Relaxed structures from a DFT study of O on As's site at the Ga core of the 30° Shockley partial in GaAs (F-43m)

They can include metastable forms and reference structures, such as a clean host or a free molecule. Learned potentials proposed many of the starting structures, and made any amorphous part.

The defect in the dipole's cell (As287Ga288O, charge +1), relaxed in r2SCAN:
576
Lattice="21.4436 -19.6645 0.9696 20.3312 19.6645 -0.8532 0 0 16.0337" pbc="T T T"
As 12.5 9.408 -0.336
Ga 28.724 10.222 -0.289
As 17.195 6.133 -0.177
As 24.152 6.121 -0.158
Ga 26.46 6.93 -0.216
As 19.49 9.394 -0.154
As 26.429 9.383 -0.212
Ga 14.841 10.197 -0.208
Ga 21.807 10.208 -0.154
As 14.885 12.652 -0.153
Ga 17.258 3.683 -0.119
Ga 19.515 6.942 -0.149
As 21.806 12.663 -0.114
Ga 17.206 13.485 -0.107
Ga 24.116 13.478 -0.147
As 24.134 15.932 -0.07
As 17.252 15.941 -0.023
Ga 19.583 16.778 -0.006
As 12.967 -0.456 0.142
Ga 15.211 0.416 0.051
Ga 12.985 -2.918 0.287
As 29.306 -6.937 0.406
As 31.7 -3.622 0.431
Ga 10.731 -6.307 0.47
As 10.755 -3.897 0.478
As 8.393 -7.009 0.597
Ga 31.644 -6.096 0.559
Ga 6.098 -2.901 0.723
Ga 34.036 -2.831 0.926
As 6.138 -0.426 0.862
Ga 3.9 0.443 0.97
As 41.213 -0.423 1.102
Ga 38.921 0.411 1.162
As 4.218 2.885 1.208
As 34.169 -0.384 1.296
Ga 6.58 3.686 1.272
As 6.637 6.144 1.374
Ga 34.493 3.738 1.496
As 34.531 6.181 1.531
Ga 8.981 6.927 1.565
Ga 11.332 10.24 1.646
As 11.424 2.812 1.686
As 32.193 2.988 1.66
As 13.688 6.133 1.734
Ga 29.911 6.989 1.659
As 29.894 9.429 1.689
As 9.58 -0.622 1.766
Ga 27.694 3.644 1.803
Ga 13.74 3.676 1.803
As 27.631 6.109 1.766
Ga 16.02 6.939 1.818
Ga 22.991 6.938 1.846
As 16.007 9.393 1.809
As 22.962 9.39 1.845
Ga 25.272 10.202 1.8
As 25.263 12.654 1.838
As 30.055 -0.417 1.92
As 25.388 2.848 1.885
As 18.43 2.858 1.908
Ga 20.741 3.673 1.911
As 20.678 6.125 1.862
Ga 18.331 10.211 1.852
As 18.349 12.667 1.899
Ga 20.666 13.488 1.906
As 23.225 -0.423 2.023
Ga 25.526 0.396 1.971
As 20.706 15.943 1.992
Ga 23.023 16.774 1.967
As 16.273 -0.412 2.112
Ga 11.763 0.397 2.076
Ga 18.571 0.41 2.061
As 18.726 -16.791 2.21
Ga 21.039 -15.959 2.178
As 21.06 -3.685 2.172
Ga 16.406 -2.866 2.212
Ga 23.378 -2.872 2.155
As 21.106 -13.504 2.253
Ga 16.501 -12.672 2.31
Ga 23.426 -12.686 2.264
As 16.506 -10.222 2.334
As 23.451 -10.229 2.291
Ga 18.815 -9.407 2.29
Ga 25.775 -9.417 2.335
As 18.793 -6.953 2.272
As 25.772 -6.959 2.305
Ga 21.104 -6.138 2.252
As 14.115 -3.705 2.306
As 28.062 -3.687 2.258
Ga 30.37 -2.818 2.303
Ga 14.158 -6.159 2.352
Ga 28.097 -6.143 2.376
Ga 9.554 -3.011 2.41
Ga 32.176 0.65 2.362
As 30.451 -10.26 2.495
Ga 11.879 -9.445 2.464
As 11.864 -7.001 2.495
As 32.806 -6.95 2.59
Ga 7.234 -6.201 2.616
As 7.247 -3.756 2.674
Ga 7.491 0.413 2.75
Ga 35.148 -6.163 2.795
As 35.21 -3.707 2.902
Ga 37.559 -2.891 2.967
As 2.829 -0.425 2.978
Ga 0.544 0.42 3.038
As 37.792 -0.438 3.157
Ga 35.514 0.369 3.251
As 7.794 2.827 3.265
As 35.618 2.855 3.457
Ga 10.168 3.587 3.614
As 10.163 6.073 3.602
Ga 33.384 6.987 3.555
Ga 31.087 3.849 3.67
As 31.054 6.261 3.669
Ga 12.492 6.93 3.716
As 12.497 9.405 3.678
Ga 28.74 10.222 3.713
As 28.842 2.865 3.814
As 17.191 6.124 3.837
As 24.161 6.124 3.841
Ga 26.468 6.942 3.773
As 26.436 9.394 3.787
Ga 14.83 10.214 3.799
As 14.852 12.677 3.842
Ga 28.901 0.391 3.928
As 14.923 2.862 3.853
As 21.917 2.853 3.919
Ga 17.252 3.671 3.896
Ga 24.218 3.671 3.882
Ga 19.512 6.939 3.862
As 19.491 9.394 3.857
Ga 21.809 10.211 3.856
As 21.819 12.668 3.898
Ga 17.184 13.486 3.905
Ga 24.132 13.486 3.864
As 24.173 15.946 3.942
As 26.621 -0.419 4.025
Ga 22.057 0.404 4.017
As 17.233 15.941 4.006
Ga 19.561 16.774 4.014
As 19.765 -0.418 4.051
Ga 15.053 0.415 4.088
As 22.181 -16.783 4.176
Ga 17.58 -15.964 4.233
Ga 24.511 -15.954 4.189
As 17.579 -3.69 4.209
As 24.525 -3.694 4.198
Ga 19.88 -2.869 4.165
Ga 26.834 -2.861 4.208
As 12.73 -0.433 4.199
As 17.641 -13.506 4.299
As 24.583 -13.498 4.272
Ga 19.951 -12.685 4.266
Ga 26.915 -12.687 4.337
As 19.967 -10.228 4.293
Ga 22.283 -9.413 4.29
As 15.331 -6.965 4.34
As 22.266 -6.958 4.268
Ga 17.635 -6.142 4.278
Ga 24.584 -6.147 4.288
Ga 12.94 -2.883 4.3
As 13.054 -10.243 4.435
As 26.951 -10.225 4.355
Ga 15.354 -9.413 4.35
As 29.299 -6.936 4.413
As 31.669 -3.587 4.381
Ga 29.284 -9.411 4.468
Ga 10.674 -6.144 4.487
Ga 31.625 -6.07 4.536
As 10.637 -3.663 4.501
As 8.386 -6.994 4.603
Ga 6.164 -2.902 4.729
As 6.411 -0.437 4.822
Ga 32.255 0.658 4.842
Ga 34.043 -2.839 4.89
Ga 4.084 0.416 4.943
As 41.155 -0.426 5.135
Ga 38.873 0.417 5.207
As 4.246 2.873 5.208
As 34.374 -0.425 5.279
Ga 6.595 3.677 5.266
As 6.646 6.139 5.371
Ga 34.513 3.756 5.48
As 34.538 6.194 5.541
As 32.229 2.979 5.621
Ga 8.985 6.93 5.565
As 11.384 2.792 5.72
Ga 29.907 7.01 5.697
As 29.893 9.445 5.709
Ga 11.326 10.261 5.651
Ga 13.719 3.661 5.826
Ga 27.655 3.71 5.783
As 13.671 6.131 5.758
As 27.615 6.155 5.778
Ga 16.01 6.936 5.825
As 15.998 9.394 5.812
Ga 25.275 10.19 5.809
As 30.225 -0.333 5.902
As 18.44 2.856 5.914
As 25.368 2.866 5.895
Ga 20.75 3.67 5.917
As 20.685 6.121 5.868
Ga 22.997 6.933 5.85
As 22.964 9.384 5.852
Ga 18.326 10.209 5.86
As 25.261 12.642 5.852
As 18.342 12.666 5.903
Ga 20.662 13.488 5.911
Ga 18.594 0.407 6.033
Ga 25.46 0.416 6.004
As 20.699 15.944 6.002
Ga 23.021 16.781 5.967
As 16.302 -0.419 6.058
As 23.179 -0.42 6.052
As 18.716 -16.786 6.224
Ga 21.033 -15.956 6.192
As 21.024 -3.69 6.19
As 28.05 -3.659 6.25
Ga 16.415 -2.872 6.206
Ga 23.323 -2.868 6.167
Ga 30.361 -2.761 6.244
As 21.103 -13.501 6.264
Ga 16.509 -12.667 6.319
Ga 23.422 -12.678 6.274
As 16.507 -10.218 6.348
As 23.451 -10.222 6.3
Ga 18.815 -9.406 6.303
Ga 25.776 -9.411 6.345
As 18.79 -6.953 6.288
As 25.771 -6.95 6.311
Ga 14.165 -6.162 6.346
Ga 21.101 -6.142 6.267
As 14.123 -3.709 6.284
Ga 11.624 0.388 6.274
Ga 11.882 -9.446 6.44
As 11.869 -7.004 6.437
Ga 28.092 -6.123 6.375
As 30.451 -10.257 6.499
As 32.786 -6.925 6.588
Ga 7.231 -6.215 6.635
Ga 9.523 -3.008 6.626
As 7.224 -3.775 6.719
Ga 35.13 -6.149 6.807
As 35.16 -3.69 6.923
As 2.867 -0.416 6.923
Ga 37.517 -2.878 6.987
Ga 0.577 0.42 7.001
Ga 7.349 0.438 6.951
As 37.71 -0.42 7.205
As 9.515 -0.614 7.256
Ga 35.426 0.453 7.323
As 7.758 2.859 7.294
As 35.601 2.905 7.478
Ga 10.148 3.611 7.638
Ga 31.087 3.744 7.649
As 10.154 6.096 7.615
Ga 33.38 6.992 7.567
As 31.073 6.191 7.667
Ga 12.48 6.965 7.734
As 12.479 9.455 7.704
Ga 28.727 10.223 7.728
Ga 28.943 0.521 7.805
As 28.798 2.942 7.797
As 17.198 6.132 7.84
Ga 26.459 6.935 7.803
As 26.43 9.386 7.806
Ga 14.829 10.217 7.805
As 14.856 12.676 7.837
As 14.948 2.856 7.856
As 21.912 2.852 7.937
Ga 17.262 3.681 7.899
Ga 24.215 3.674 7.903
As 24.152 6.124 7.859
Ga 19.52 6.94 7.867
As 19.493 9.393 7.862
Ga 21.81 10.205 7.863
As 21.808 12.66 7.904
Ga 17.185 13.492 7.909
Ga 24.119 13.474 7.871
As 24.136 15.929 7.949
As 26.673 -0.387 7.991
Ga 22.019 0.401 8.046
As 17.199 15.947 8.024
Ga 19.55 16.78 8.028
As 19.721 -0.416 8.075
Ga 15.214 0.415 8.069
As 22.19 -16.784 8.179
Ga 24.52 -15.955 8.188
As 17.563 -3.685 8.227
As 24.489 -3.689 8.194
Ga 19.866 -2.866 8.19
Ga 26.771 -2.834 8.16
As 12.969 -0.455 8.159
Ga 17.582 -15.958 8.25
As 17.642 -13.501 8.312
As 24.588 -13.499 8.273
Ga 19.953 -12.682 8.278
Ga 26.922 -12.694 8.338
As 19.973 -10.226 8.303
Ga 22.288 -9.41 8.302
As 22.275 -6.955 8.28
Ga 17.622 -6.139 8.29
Ga 24.596 -6.144 8.301
Ga 12.989 -2.917 8.304
As 13.034 -10.223 8.447
As 26.951 -10.228 8.362
Ga 15.342 -9.412 8.361
As 15.316 -6.96 8.353
As 29.287 -6.936 8.413
As 31.649 -3.587 8.363
Ga 29.282 -9.413 8.472
Ga 10.733 -6.306 8.487
Ga 31.601 -6.071 8.548
As 10.759 -3.896 8.494
As 8.395 -7.008 8.614
Ga 6.099 -2.901 8.74
Ga 33.994 -2.785 8.918
As 6.139 -0.425 8.88
Ga 3.902 0.446 8.989
As 41.214 -0.423 9.128
Ga 38.924 0.409 9.186
As 4.222 2.89 9.226
As 34.176 -0.359 9.283
Ga 6.583 3.695 9.291
As 6.641 6.157 9.392
Ga 34.496 3.738 9.527
As 34.533 6.182 9.554
Ga 8.985 6.944 9.585
As 11.427 2.813 9.704
As 32.188 3.011 9.667
As 13.69 6.139 9.747
Ga 29.911 6.996 9.683
As 29.894 9.435 9.709
Ga 11.307 10.328 9.692
Ga 29.998 -2.628 9.766
As 9.582 -0.621 9.782
Ga 13.742 3.679 9.818
As 27.625 6.133 9.801
Ga 16.02 6.946 9.83
As 16.004 9.403 9.817
Ga 25.275 10.199 9.821
As 30.009 -0.26 9.873
As 18.433 2.857 9.926
As 25.379 2.861 9.913
Ga 20.745 3.671 9.931
Ga 27.675 3.678 9.854
As 20.682 6.123 9.879
Ga 22.994 6.936 9.867
As 22.964 9.388 9.862
Ga 18.331 10.212 9.864
As 18.342 12.668 9.907
As 25.266 12.651 9.856
Ga 20.662 13.486 9.92
Ga 25.504 0.413 9.998
As 20.704 15.942 10.006
Ga 23.023 16.775 9.98
As 16.276 -0.414 10.13
As 23.212 -0.418 10.051
Ga 11.765 0.397 10.093
Ga 18.574 0.409 10.082
As 18.725 -16.793 10.232
Ga 21.039 -15.958 10.199
As 21.045 -3.686 10.205
As 27.917 -3.691 10.234
Ga 16.41 -2.867 10.233
Ga 23.355 -2.865 10.205
As 21.109 -13.502 10.272
Ga 16.503 -12.671 10.331
Ga 23.43 -12.682 10.284
As 23.457 -10.224 10.31
Ga 18.814 -9.406 10.31
As 18.793 -6.953 10.291
As 25.782 -6.951 10.33
Ga 21.104 -6.138 10.275
As 14.118 -3.704 10.324
As 16.506 -10.221 10.353
Ga 25.782 -9.409 10.357
Ga 14.159 -6.159 10.37
Ga 28.118 -6.147 10.401
Ga 9.557 -3.01 10.426
Ga 32.202 0.676 10.359
As 30.453 -10.232 10.512
Ga 11.88 -9.442 10.483
As 11.865 -6.999 10.513
As 32.762 -6.809 10.648
Ga 7.237 -6.202 10.633
As 7.251 -3.756 10.689
Ga 35.136 -6.152 10.793
Ga 7.494 0.416 10.766
As 35.066 -3.706 10.949
Ga 37.476 -2.886 11.021
As 2.829 -0.423 10.997
Ga 0.547 0.425 11.06
As 37.776 -0.442 11.179
Ga 35.479 0.307 11.296
As 7.796 2.831 11.281
As 35.601 2.815 11.488
Ga 10.17 3.59 11.63
As 10.165 6.079 11.617
Ga 33.383 6.986 11.575
Ga 31.089 3.847 11.692
As 31.053 6.259 11.689
Ga 12.492 6.939 11.723
As 12.498 9.421 11.683
Ga 28.739 10.222 11.734
As 28.85 2.849 11.843
As 17.191 6.125 11.849
Ga 26.467 6.944 11.812
As 26.435 9.395 11.814
Ga 14.835 10.224 11.81
As 14.848 12.685 11.848
As 14.925 2.858 11.864
As 21.916 2.854 11.944
Ga 17.252 3.671 11.911
Ga 24.217 3.673 11.916
As 24.16 6.125 11.867
Ga 19.513 6.938 11.877
As 19.492 9.393 11.869
Ga 21.81 10.209 11.871
As 21.819 12.666 11.909
Ga 17.183 13.481 11.917
Ga 24.133 13.486 11.878
As 26.617 -0.416 12.048
Ga 28.9 0.366 11.971
As 17.227 15.936 12.012
As 24.178 15.946 11.952
Ga 19.558 16.778 12.02
As 19.766 -0.418 12.076
Ga 15.055 0.412 12.104
Ga 22.058 0.405 12.051
As 22.188 -16.777 12.195
Ga 24.52 -15.941 12.206
As 17.579 -3.69 12.234
As 24.546 -3.692 12.232
Ga 19.88 -2.868 12.199
As 12.731 -0.435 12.216
Ga 17.564 -15.982 12.254
As 17.636 -13.518 12.317
As 24.599 -13.481 12.29
Ga 19.947 -12.69 12.284
As 19.967 -10.231 12.311
Ga 22.284 -9.412 12.309
As 22.271 -6.956 12.287
Ga 17.633 -6.142 12.297
Ga 24.591 -6.146 12.315
Ga 12.94 -2.884 12.317
Ga 26.859 -2.845 12.281
Ga 26.935 -12.656 12.355
As 26.988 -10.18 12.374
Ga 15.352 -9.414 12.369
As 15.33 -6.965 12.358
As 29.394 -6.814 12.448
As 13.053 -10.244 12.454
Ga 29.334 -9.334 12.488
Ga 10.673 -6.144 12.505
As 10.637 -3.663 12.518
As 8.386 -6.994 12.622
Ga 31.753 -5.825 12.703
Ga 6.168 -2.901 12.741
As 6.414 -0.436 12.836
Ga 32.257 0.649 12.839
Ga 33.854 -3.052 13.027
Ga 4.088 0.419 12.958
O 31.996 -3.869 13.053
As 41.147 -0.423 13.151
Ga 38.859 0.412 13.23
As 4.249 2.877 13.223
As 34.297 -0.561 13.297
Ga 6.597 3.681 13.281
As 6.65 6.146 13.387
Ga 34.51 3.746 13.499
As 32.229 2.962 13.636
As 34.536 6.186 13.559
Ga 8.988 6.938 13.579
As 11.383 2.789 13.734
Ga 29.906 7.001 13.721
As 29.892 9.438 13.729
Ga 11.336 10.247 13.663
As 30.308 -0.495 13.849
Ga 13.721 3.654 13.834
Ga 27.677 3.671 13.829
As 13.676 6.12 13.758
As 27.623 6.127 13.807
Ga 16.01 6.935 13.837
As 16.001 9.393 13.822
Ga 25.271 10.195 13.83
As 18.437 2.858 13.932
As 25.378 2.856 13.922
Ga 20.747 3.672 13.938
As 20.682 6.124 13.886
Ga 22.994 6.935 13.872
As 22.962 9.387 13.87
Ga 18.329 10.206 13.873
As 25.259 12.645 13.87
As 18.347 12.662 13.912
Ga 20.666 13.487 13.922
Ga 25.481 0.405 14.048
As 20.712 15.943 14.001
Ga 23.03 16.782 13.973
As 16.3 -0.42 14.076
As 23.194 -0.424 14.079
Ga 18.591 0.409 14.053
As 18.715 -16.792 14.242
Ga 21.032 -15.955 14.208
As 21.047 -3.687 14.217
As 28.22 -3.671 14.234
Ga 30.69 -2.964 14.23
Ga 16.41 -2.872 14.225
Ga 23.358 -2.873 14.213
As 21.104 -13.5 14.28
Ga 16.505 -12.671 14.335
Ga 23.425 -12.675 14.291
As 23.458 -10.219 14.315
Ga 18.814 -9.407 14.32
As 18.791 -6.953 14.305
As 25.785 -6.947 14.332
Ga 21.102 -6.14 14.286
As 14.119 -3.71 14.302
Ga 11.623 0.385 14.289
As 16.506 -10.221 14.365
Ga 25.786 -9.405 14.363
Ga 14.163 -6.163 14.363
Ga 28.108 -6.121 14.401
As 30.458 -10.244 14.516
Ga 11.879 -9.447 14.457
As 11.867 -7.006 14.454
As 32.836 -6.937 14.643
Ga 9.521 -3.009 14.643
Ga 7.229 -6.214 14.652
As 7.223 -3.774 14.735
Ga 35.176 -6.177 14.859
As 2.868 -0.416 14.934
As 35.197 -3.729 14.972
Ga 37.539 -2.877 14.993
Ga 0.578 0.421 15.014
Ga 7.348 0.436 14.966
As 37.682 -0.42 15.218
As 9.514 -0.615 15.273
Ga 35.365 0.403 15.333
As 7.756 2.857 15.308
As 35.589 2.871 15.488
As 10.154 6.089 15.627
Ga 33.374 6.987 15.581
Ga 10.146 3.607 15.651
Ga 31.09 3.714 15.674
As 31.073 6.168 15.684
Ga 12.489 6.933 15.737
Ga 29.046 0.349 15.848
As 28.839 2.816 15.808
As 14.944 2.856 15.871
Ga 24.216 3.67 15.921
As 26.722 -0.425 16.011
As 21.912 2.852 15.953
As 19.723 -0.416 16.091
Ga 22.022 0.4 16.064
As 22.191 -16.784 16.193
Ga 24.521 -15.955 16.203
As 17.562 -3.685 16.243
As 24.594 -3.685 16.208
Ga 19.867 -2.867 16.204
Ga 26.939 -2.866 16.209
Ga 17.569 -15.972 16.264
As 17.636 -13.511 16.327
As 24.589 -13.499 16.288
Ga 19.949 -12.686 16.293
As 19.973 -10.229 16.318
Ga 22.29 -9.41 16.317
As 22.279 -6.953 16.293
Ga 17.62 -6.139 16.306
Ga 24.6 -6.138 16.316
Ga 26.923 -12.695 16.356
As 26.956 -10.23 16.379
Ga 15.34 -9.415 16.377
As 15.314 -6.962 16.369
As 13.031 -10.227 16.462
Ga 29.287 -9.41 16.496
